Relaxed structures from a DFT study of V on Si's site at the 30° Shockley partial in Si (Fd-3m)

They can include metastable forms and reference structures, such as a clean host or a free molecule. Learned potentials proposed many of the starting structures, and made any amorphous part.

The defect in the dipole's cell (Si575V, charge -1, net moment 2 μB), relaxed in r2SCAN:
576
Lattice="20.5541 -18.8822 0.9265 19.5229 18.8822 -0.7957 0 0 15.3992" pbc="T T T"
Si 11.99 6.64 -0.263
Si 12 9.014 -0.307
Si 27.566 9.824 -0.267
Si 25.384 6.669 -0.181
Si 25.362 9.018 -0.187
Si 14.236 9.808 -0.196
Si 14.261 12.176 -0.176
Si 21.02 2.736 -0.05
Si 16.551 3.532 -0.086
Si 23.229 3.525 -0.079
Si 16.5 5.888 -0.15
Si 23.174 5.878 -0.128
Si 18.727 6.665 -0.124
Si 18.708 9.022 -0.137
Si 20.931 9.804 -0.134
Si 20.939 12.161 -0.104
Si 16.506 12.949 -0.107
Si 23.158 12.949 -0.132
Si 23.191 15.305 -0.064
Si 16.591 15.307 -0.014
Si 18.821 16.105 -0.001
Si 12.378 -0.409 0.14
Si 18.915 -0.399 0.08
Si 14.551 0.39 0.066
Si 21.121 0.382 0.055
Si 25.742 -2.759 0.245
Si 12.419 -2.777 0.265
Si 28.092 -6.663 0.401
Si 10.286 -6.033 0.435
Si 10.281 -3.725 0.436
Si 30.332 -5.846 0.506
Si 30.335 -3.455 0.453
Si 8.047 -6.726 0.555
Si 5.875 -2.774 0.671
Si 32.61 -2.719 0.834
Si 5.949 -0.393 0.849
Si 3.785 0.409 0.942
Si 39.556 -0.407 1.073
Si 37.367 0.4 1.126
Si 4.062 2.764 1.163
Si 6.331 3.53 1.243
Si 32.829 -0.375 1.281
Si 6.378 5.894 1.32
Si 33.114 3.614 1.437
Si 33.131 5.951 1.482
Si 8.628 6.648 1.519
Si 30.906 2.872 1.644
Si 28.701 6.715 1.603
Si 28.687 9.054 1.629
Si 10.881 9.838 1.584
Si 9.184 -0.623 1.716
Si 10.95 2.695 1.681
Si 13.139 5.875 1.687
Si 26.506 5.892 1.73
Si 15.359 9.03 1.743
Si 24.253 9.8 1.747
Si 24.353 2.739 1.844
Si 13.175 3.514 1.765
Si 26.551 3.537 1.774
Si 19.843 5.878 1.81
Si 15.37 6.668 1.762
Si 22.061 6.661 1.797
Si 22.038 9.014 1.786
Si 17.593 9.806 1.788
Si 24.253 12.149 1.774
Si 17.609 12.165 1.82
Si 19.838 12.95 1.833
Si 28.836 -0.388 1.919
Si 24.485 0.384 1.924
Si 17.679 2.743 1.862
Si 19.897 3.524 1.864
Si 19.898 15.308 1.913
Si 22.119 16.106 1.89
Si 15.595 -0.4 2.04
Si 22.277 -0.404 1.97
Si 11.244 0.369 2.037
Si 17.8 0.39 2.001
Si 17.965 -16.113 2.099
Si 20.19 -15.317 2.081
Si 20.171 -3.537 2.114
Si 15.72 -2.754 2.126
Si 22.387 -2.758 2.118
Si 20.239 -12.96 2.152
Si 15.82 -12.155 2.206
Si 22.469 -12.178 2.168
Si 15.819 -9.806 2.231
Si 22.487 -9.819 2.198
Si 18.035 -9.025 2.194
Si 24.72 -9.042 2.244
Si 18.013 -6.672 2.18
Si 24.71 -6.68 2.221
Si 13.568 -5.904 2.243
Si 20.231 -5.891 2.17
Si 13.522 -3.551 2.191
Si 26.905 -3.53 2.208
Si 11.385 -9.064 2.348
Si 26.943 -5.894 2.298
Si 9.167 -2.882 2.327
Si 29.136 -2.714 2.303
Si 30.894 0.611 2.255
Si 29.204 -9.852 2.404
Si 11.373 -6.726 2.371
Si 31.451 -6.662 2.468
Si 6.941 -5.956 2.499
Si 6.96 -3.618 2.546
Si 33.701 -5.905 2.667
Si 33.745 -3.538 2.748
Si 7.254 0.366 2.697
Si 36.016 -2.775 2.827
Si 2.716 -0.406 2.862
Si 0.527 0.4 2.916
Si 36.291 -0.417 3.042
Si 34.124 0.382 3.134
Si 7.477 2.706 3.151
Si 34.198 2.764 3.31
Si 32.025 6.72 3.425
Si 9.747 3.435 3.537
Si 29.792 3.715 3.536
Si 9.754 5.826 3.479
Si 29.786 6.024 3.54
Si 11.993 9.033 3.54
Si 11.99 6.651 3.582
Si 27.581 9.81 3.582
Si 14.319 2.733 3.729
Si 27.653 2.765 3.702
Si 16.496 5.883 3.703
Si 23.183 5.879 3.718
Si 18.723 6.662 3.728
Si 25.392 6.677 3.661
Si 18.709 9.019 3.714
Si 25.367 9.026 3.659
Si 14.232 9.816 3.656
Si 20.933 9.804 3.716
Si 14.25 12.186 3.683
Si 20.946 12.162 3.745
Si 23.168 12.949 3.717
Si 16.494 12.954 3.746
Si 27.7 0.395 3.815
Si 21.026 2.739 3.796
Si 16.545 3.525 3.767
Si 23.235 3.525 3.766
Si 16.545 15.315 3.829
Si 23.22 15.307 3.783
Si 18.787 16.105 3.846
Si 18.955 -0.396 3.915
Si 25.526 -0.403 3.9
Si 14.439 0.385 3.948
Si 21.16 0.386 3.89
Si 21.275 -16.114 3.999
Si 16.881 -15.313 4.047
Si 23.517 -15.32 4.022
Si 19.046 -2.75 4.024
Si 12.225 -0.427 4.047
Si 16.915 -12.956 4.113
Si 23.576 -12.961 4.097
Si 19.135 -12.171 4.086
Si 19.144 -9.814 4.115
Si 21.368 -9.034 4.119
Si 21.35 -6.677 4.104
Si 16.9 -5.891 4.106
Si 23.577 -5.901 4.131
Si 16.84 -3.539 4.051
Si 23.525 -3.544 4.061
Si 12.412 -2.773 4.123
Si 25.747 -2.751 4.095
Si 25.819 -12.187 4.162
Si 12.506 -9.831 4.245
Si 25.846 -9.82 4.184
Si 14.71 -9.026 4.165
Si 14.69 -6.677 4.156
Si 28.087 -9.04 4.301
Si 28.094 -6.66 4.253
Si 10.243 -5.913 4.292
Si 10.223 -3.552 4.299
Si 30.342 -3.453 4.287
Si 8.045 -6.726 4.406
Si 30.334 -5.842 4.356
Si 5.92 -2.793 4.515
Si 6.131 -0.43 4.636
Si 32.628 -2.738 4.672
Si 3.924 0.392 4.746
Si 30.933 0.61 4.711
Si 32.984 -0.405 5.032
Si 39.491 -0.407 4.96
Si 37.298 0.396 5.027
Si 4.083 2.756 5.003
Si 6.346 3.521 5.077
Si 6.387 5.889 5.161
Si 33.131 3.612 5.256
Si 33.137 5.95 5.325
Si 30.93 2.863 5.368
Si 8.633 6.648 5.365
Si 10.876 9.848 5.437
Si 10.922 2.682 5.545
Si 13.13 5.866 5.534
Si 28.696 6.722 5.503
Si 28.687 9.059 5.503
Si 13.16 3.5 5.615
Si 26.535 3.56 5.617
Si 26.496 5.908 5.583
Si 15.362 6.663 5.611
Si 22.064 6.66 5.644
Si 15.356 9.027 5.591
Si 22.039 9.012 5.636
Si 17.591 9.804 5.635
Si 24.254 9.795 5.598
Si 24.25 12.143 5.629
Si 28.98 -0.36 5.674
Si 17.685 2.744 5.708
Si 24.343 2.744 5.7
Si 19.902 3.524 5.712
Si 19.847 5.878 5.658
Si 17.609 12.164 5.665
Si 19.84 12.95 5.677
Si 19.897 15.308 5.746
Si 22.124 16.106 5.724
Si 15.632 -0.4 5.846
Si 22.244 -0.404 5.846
Si 17.829 0.392 5.822
Si 24.44 0.389 5.819
Si 20.18 -15.317 5.937
Si 17.952 -16.116 5.957
Si 20.234 -12.96 6.005
Si 22.464 -12.173 6.021
Si 22.487 -9.814 6.048
Si 18.036 -9.024 6.045
Si 18.012 -6.672 6.034
Si 20.229 -5.892 6.022
Si 13.531 -3.553 6.041
Si 20.165 -3.538 5.958
Si 15.728 -2.753 5.97
Si 22.377 -2.757 5.958
Si 11.088 0.35 5.987
Si 15.823 -12.153 6.051
Si 15.82 -9.804 6.081
Si 24.722 -9.034 6.097
Si 24.717 -6.671 6.072
Si 13.574 -5.905 6.085
Si 26.952 -5.88 6.149
Si 26.917 -3.51 6.058
Si 29.158 -2.693 6.128
Si 11.386 -9.064 6.174
Si 11.377 -6.728 6.172
Si 29.204 -9.851 6.254
Si 31.439 -6.648 6.334
Si 9.143 -2.873 6.306
Si 6.936 -5.96 6.354
Si 6.944 -3.623 6.426
Si 33.689 -5.896 6.531
Si 33.721 -3.527 6.628
Si 35.989 -2.767 6.689
Si 2.777 -0.406 6.657
Si 0.585 0.398 6.723
Si 7.09 0.394 6.651
Si 36.15 -0.402 6.938
Si 9.14 -0.62 6.961
Si 33.94 0.417 7.049
Si 7.448 2.723 7.02
Si 34.155 2.781 7.168
Si 9.747 5.831 7.332
Si 32.028 6.721 7.271
Si 9.732 3.443 7.393
Si 29.851 3.544 7.376
Si 29.831 5.905 7.383
Si 11.988 6.645 7.427
Si 11.996 9.02 7.38
Si 27.567 9.824 7.434
Si 27.649 2.79 7.531
Si 25.383 6.67 7.519
Si 25.362 9.018 7.513
Si 14.232 9.815 7.503
Si 14.252 12.185 7.535
Si 27.83 0.457 7.59
Si 14.332 2.737 7.574
Si 21.021 2.737 7.649
Si 16.552 3.532 7.614
Si 23.229 3.526 7.621
Si 16.501 5.889 7.55
Si 23.174 5.879 7.571
Si 18.728 6.665 7.577
Si 18.708 9.022 7.564
Si 20.932 9.803 7.566
Si 20.94 12.161 7.596
Si 23.159 12.947 7.568
Si 16.499 12.954 7.589
Si 23.194 15.304 7.635
Si 25.63 -0.395 7.713
Si 16.563 15.314 7.667
Si 18.805 16.105 7.685
Si 21.288 -16.115 7.84
Si 12.379 -0.408 7.84
Si 18.915 -0.399 7.779
Si 14.552 0.39 7.766
Si 21.121 0.383 7.755
Si 16.858 -15.318 7.901
Si 23.528 -15.323 7.862
Si 23.581 -12.964 7.939
Si 19.128 -12.174 7.938
Si 16.839 -3.536 7.904
Si 23.51 -3.538 7.896
Si 19.047 -2.752 7.877
Si 25.725 -2.75 7.929
Si 16.905 -12.96 7.964
Si 25.824 -12.193 8.006
Si 19.143 -9.816 7.965
Si 25.848 -9.824 8.032
Si 14.705 -9.029 8.016
Si 21.367 -9.033 7.97
Si 14.681 -6.68 8.009
Si 21.355 -6.676 7.953
Si 16.892 -5.889 7.958
Si 23.581 -5.896 7.98
Si 12.421 -2.776 7.966
Si 12.492 -9.816 8.094
Si 28.091 -6.656 8.107
Si 10.287 -6.033 8.135
Si 10.283 -3.724 8.137
Si 28.086 -9.038 8.151
Si 30.322 -5.822 8.223
Si 30.3 -3.424 8.153
Si 8.048 -6.726 8.255
Si 5.877 -2.774 8.371
Si 5.95 -0.393 8.548
Si 32.584 -2.721 8.559
Si 3.786 0.408 8.641
Si 39.551 -0.409 8.767
Si 37.361 0.396 8.822
Si 4.062 2.763 8.862
Si 6.331 3.528 8.942
Si 32.82 -0.377 8.991
Si 6.377 5.892 9.018
Si 33.111 3.614 9.132
Si 33.13 5.951 9.178
Si 8.626 6.648 9.218
Si 30.906 2.866 9.348
Si 28.701 6.716 9.306
Si 28.688 9.054 9.329
Si 10.883 9.834 9.27
Si 9.185 -0.623 9.417
Si 10.95 2.696 9.38
Si 13.138 5.88 9.382
Si 26.505 5.895 9.432
Si 15.357 9.032 9.44
Si 24.254 9.797 9.449
Si 24.352 2.74 9.545
Si 13.175 3.517 9.462
Si 26.55 3.543 9.479
Si 19.845 5.878 9.51
Si 15.369 6.67 9.46
Si 22.062 6.66 9.498
Si 22.039 9.013 9.487
Si 17.591 9.81 9.485
Si 24.254 12.146 9.475
Si 17.607 12.17 9.516
Si 19.837 12.952 9.53
Si 28.797 -0.338 9.577
Si 24.482 0.386 9.629
Si 17.681 2.742 9.562
Si 19.899 3.523 9.565
Si 19.889 15.31 9.603
Si 22.113 16.106 9.584
Si 15.597 -0.399 9.74
Si 22.276 -0.404 9.671
Si 11.245 0.37 9.736
Si 17.803 0.39 9.702
Si 17.963 -16.116 9.796
Si 20.188 -15.319 9.778
Si 20.177 -3.536 9.811
Si 15.724 -2.753 9.827
Si 22.394 -2.757 9.813
Si 20.238 -12.962 9.851
Si 15.819 -12.154 9.905
Si 22.468 -12.179 9.867
Si 15.82 -9.806 9.93
Si 22.486 -9.819 9.896
Si 18.036 -9.024 9.893
Si 24.719 -9.042 9.945
Si 18.015 -6.671 9.88
Si 24.715 -6.678 9.923
Si 13.569 -5.903 9.943
Si 20.233 -5.89 9.87
Si 13.526 -3.55 9.892
Si 26.871 -3.518 9.878
Si 11.386 -9.063 10.048
Si 26.945 -5.884 10.004
Si 9.168 -2.883 10.028
Si 29.046 -2.631 9.951
Si 30.879 0.603 9.953
Si 29.203 -9.853 10.104
Si 11.374 -6.725 10.071
Si 31.443 -6.672 10.181
Si 6.942 -5.957 10.199
Si 6.96 -3.618 10.246
Si 33.689 -5.898 10.376
Si 7.255 0.365 10.396
Si 33.733 -3.531 10.482
Si 36.008 -2.776 10.52
Si 2.715 -0.407 10.559
Si 0.524 0.398 10.612
Si 36.29 -0.42 10.74
Si 34.132 0.401 10.828
Si 7.477 2.706 10.85
Si 34.203 2.776 11.003
Si 32.026 6.718 11.124
Si 9.747 3.434 11.236
Si 29.793 3.712 11.239
Si 9.754 5.826 11.177
Si 29.788 6.021 11.241
Si 11.992 9.031 11.234
Si 11.99 6.651 11.279
Si 27.582 9.809 11.283
Si 14.319 2.736 11.428
Si 27.653 2.765 11.406
Si 16.496 5.883 11.401
Si 23.184 5.877 11.42
Si 18.723 6.663 11.427
Si 25.395 6.672 11.367
Si 18.707 9.021 11.412
Si 25.368 9.021 11.363
Si 14.231 9.817 11.353
Si 20.931 9.805 11.415
Si 14.251 12.186 11.382
Si 20.945 12.163 11.443
Si 23.167 12.949 11.416
Si 16.495 12.956 11.445
Si 27.704 0.399 11.517
Si 21.029 2.738 11.498
Si 16.545 3.525 11.466
Si 23.238 3.523 11.47
Si 16.547 15.317 11.524
Si 23.215 15.307 11.48
Si 18.787 16.106 11.54
Si 18.958 -0.397 11.617
Si 25.531 -0.404 11.601
Si 14.439 0.386 11.648
Si 21.164 0.384 11.594
Si 21.272 -16.117 11.697
Si 16.885 -15.307 11.744
Si 23.514 -15.325 11.721
Si 19.055 -2.751 11.726
Si 12.226 -0.427 11.746
Si 16.918 -12.953 11.811
Si 23.571 -12.968 11.795
Si 19.136 -12.169 11.785
Si 19.145 -9.813 11.814
Si 21.369 -9.033 11.818
Si 21.352 -6.676 11.803
Si 16.902 -5.89 11.805
Si 23.579 -5.9 11.832
Si 16.847 -3.538 11.752
Si 23.526 -3.543 11.763
Si 12.414 -2.773 11.823
Si 25.746 -2.754 11.792
Si 25.813 -12.197 11.86
Si 12.507 -9.833 11.944
Si 25.839 -9.835 11.882
Si 14.711 -9.026 11.865
Si 14.691 -6.677 11.856
V 30.374 -3.408 11.945
Si 28.072 -9.053 11.999
Si 28.099 -6.681 11.952
Si 10.243 -5.913 11.992
Si 10.223 -3.552 11.999
Si 8.045 -6.726 12.106
Si 30.33 -5.88 12.076
Si 5.917 -2.793 12.213
Si 6.13 -0.43 12.335
Si 3.922 0.391 12.445
Si 30.953 0.588 12.412
Si 32.709 -2.694 12.451
Si 33.031 -0.373 12.744
Si 39.491 -0.408 12.658
Si 37.299 0.396 12.725
Si 4.082 2.755 12.702
Si 6.345 3.518 12.776
Si 6.386 5.886 12.86
Si 33.132 3.61 12.954
Si 33.138 5.948 13.024
Si 30.933 2.847 13.064
Si 8.632 6.646 13.063
Si 10.887 9.827 13.147
Si 10.922 2.681 13.244
Si 13.128 5.868 13.234
Si 28.697 6.719 13.204
Si 28.687 9.056 13.203
Si 13.159 3.501 13.315
Si 26.544 3.543 13.331
Si 26.501 5.895 13.29
Si 15.362 6.661 13.31
Si 22.064 6.66 13.343
Si 15.356 9.024 13.287
Si 22.038 9.013 13.335
Si 17.59 9.804 13.334
Si 24.253 9.795 13.298
Si 24.249 12.144 13.329
Si 28.997 -0.402 13.352
Si 17.685 2.744 13.408
Si 24.348 2.739 13.404
Si 19.902 3.524 13.412
Si 19.846 5.878 13.357
Si 17.611 12.164 13.362
Si 19.841 12.951 13.377
Si 19.894 15.309 13.446
Si 22.121 16.107 13.423
Si 15.632 -0.4 13.545
Si 17.829 0.391 13.522
Si 24.45 0.384 13.523
Si 20.18 -15.318 13.636
Si 22.252 -0.406 13.55
Si 17.952 -16.115 13.655
Si 20.234 -12.96 13.704
Si 15.824 -12.153 13.75
Si 22.463 -12.175 13.72
Si 22.485 -9.816 13.748
Si 18.036 -9.024 13.744
Si 18.012 -6.672 13.733
Si 20.23 -5.892 13.722
Si 13.532 -3.554 13.74
Si 20.173 -3.538 13.664
Si 15.729 -2.754 13.669
Si 22.389 -2.759 13.668
Si 11.088 0.35 13.686
Si 15.821 -9.805 13.78
Si 24.719 -9.04 13.794
Si 24.717 -6.677 13.772
Si 13.574 -5.906 13.785
Si 26.951 -5.891 13.841
Si 26.904 -3.522 13.764
Si 11.386 -9.066 13.873
Si 11.377 -6.73 13.872
Si 29.131 -2.73 13.875
Si 29.206 -9.854 13.95
Si 31.451 -6.683 14.024
Si 9.141 -2.873 14.005
Si 6.935 -5.96 14.053
Si 6.941 -3.623 14.124
Si 33.693 -5.896 14.229
Si 33.798 -3.527 14.341
Si 36.039 -2.77 14.415
Si 2.776 -0.406 14.356
Si 0.584 0.398 14.423
Si 7.088 0.393 14.35
Si 36.164 -0.4 14.644
Si 9.139 -0.62 14.66
Si 7.447 2.723 14.721
Si 33.965 0.444 14.755
Si 34.166 2.799 14.872
Si 9.747 5.829 15.032
Si 32.028 6.716 14.971
Si 9.732 3.442 15.092
Si 29.852 3.537 15.068
Si 29.831 5.899 15.082
Si 27.663 2.75 15.244
Si 27.866 0.399 15.296
Si 14.331 2.737 15.274
Si 25.646 -0.407 15.417
Si 21.287 -16.115 15.54
Si 16.867 -15.309 15.601
Si 23.528 -15.324 15.561
Si 23.581 -12.964 15.639
Si 19.131 -12.17 15.638
Si 16.838 -3.537 15.604
Si 23.519 -3.541 15.615
Si 19.046 -2.753 15.577
Si 16.91 -12.954 15.664
Si 25.824 -12.195 15.705
Si 19.144 -9.814 15.665
Si 25.847 -9.826 15.73
Si 14.704 -9.031 15.715
Si 21.368 -9.033 15.67
Si 14.68 -6.681 15.708
Si 21.353 -6.676 15.653
Si 16.891 -5.891 15.657
Si 23.579 -5.899 15.679
Si 12.491 -9.82 15.794
Si 28.087 -9.044 15.847
